Relaxed structures: Fe3Si on ZnSe(110)

The contact is strained to fit the semiconductor's face, in one or more orientations, and the learned potential PET-MAD chose the terminations. DFT then relaxed each cell, with the semiconductor's middle held.

A periodic cell with two interfaces (Fe40Se28Si14Zn27), relaxed in r2SCAN:
109
Lattice="4.0073 5.6671 0 -4.0073 5.6671 0 -1.7759 2.6875 41.9097" pbc="T T T"
Zn -2.004 2.834 0
Zn 2.004 2.834 0
Se 0 4.25 0
Se 0 9.917 0
Zn 0 5.667 2.004
Se -2.004 7.084 2.004
Se 2.004 7.084 2.004
Zn 0 11.334 2.004
Se 0 4.25 4.007
Zn -2.004 8.501 4.007
Zn 2.004 8.501 4.007
Se 0 9.918 4.007
Zn 0 5.667 6.011
Se -2.004 7.084 6.011
Se 2.004 7.084 6.011
Zn 0 11.334 6.011
Se 0 4.268 8.025
Zn -2.002 8.515 8.006
Zn 2.003 8.515 8.006
Se 0 9.939 8.024
Se -1.999 7.082 9.99
Se 2 7.082 9.99
Zn 0.001 5.642 10.096
Zn 0.001 11.324 10.087
Zn -2.011 3.121 11.699
Zn -1.994 8.785 11.703
Se 0.002 4.347 12.144
Se 0.001 10.042 12.139
Se -1.862 7.202 14.064
Se 1.862 7.214 14.069
Zn -4.008 7.223 15.281
Fe -1.975 3.091 15.92
Fe -2.04 5.674 15.937
Fe 2.038 5.67 15.926
Fe 0.002 7.225 15.893
Fe -2.034 8.745 15.917
Si -0.003 9.952 15.946
Si 0.002 4.448 15.955
Fe 0.003 2.801 17.732
Fe -4.004 5.952 17.704
Fe -1.996 4.369 17.942
Fe -0.001 5.792 17.89
Fe 0.001 8.64 17.902
Fe -2.008 10.037 17.936
Si -1.897 7.223 17.97
Si 1.9 7.221 17.966
Si 0.004 4.375 19.845
Si 0.009 10.054 19.841
Fe -1.986 2.961 19.902
Fe -2.006 5.794 19.892
Fe 2.019 5.789 19.885
Fe -4 7.203 19.863
Fe 0.005 7.209 19.906
Fe -2.01 8.631 19.907
Fe 0.01 2.965 21.84
Fe -3.999 5.782 21.844
Fe -1.995 4.376 21.859
Fe 0.008 5.779 21.882
Si -1.995 7.199 21.878
Si 2.013 7.195 21.855
Fe 0.01 8.634 21.883
Fe -1.995 10.055 21.863
Fe -1.986 5.776 23.832
Fe 1.998 5.803 23.846
Fe -3.991 7.206 23.821
Fe -0.006 7.198 23.844
Fe -1.982 8.638 23.819
Fe 2.001 8.603 23.822
Si 0.008 4.368 23.866
Si 0.008 10.049 23.871
Fe -2.002 4.35 25.787
Fe -3.988 5.803 25.819
Si -2.092 7.222 25.755
Si 2.131 7.219 25.831
Fe -3.995 8.623 25.811
Fe -1.983 10.04 25.807
Fe 0.021 8.444 25.931
Fe 0.014 5.946 25.96
Si 0.011 10.066 27.63
Si 0.074 4.298 27.692
Fe -1.899 5.701 27.794
Fe -3.977 7.22 27.833
Fe -1.95 8.701 27.823
Fe -1.959 3.173 27.944
Fe -1.98 11.293 27.879
Zn 0.082 7.229 28.33
Se 2.172 7.188 29.733
Se -2.028 7.25 29.771
Zn -2.823 4.71 29.869
Se 0.161 4.247 31.739
Zn -1.916 8.522 32.001
Se 0.247 9.742 31.959
Zn -1.675 2.744 32.108
Zn 0.202 5.437 33.836
Zn -3.732 5.563 33.939
Se -1.752 6.968 33.872
Se -1.781 12.538 33.933
Zn -1.776 2.688 35.899
Zn -1.776 8.355 35.899
Se -3.78 9.771 35.899
Se 0.228 9.771 35.899
Zn -3.78 5.521 37.902
Zn 0.228 5.521 37.902
Se -1.776 6.938 37.902
Se -1.776 12.605 37.902
Zn -1.776 2.688 39.906
Zn -1.776 8.355 39.906
Se -3.78 9.771 39.906
Se 0.228 9.771 39.906
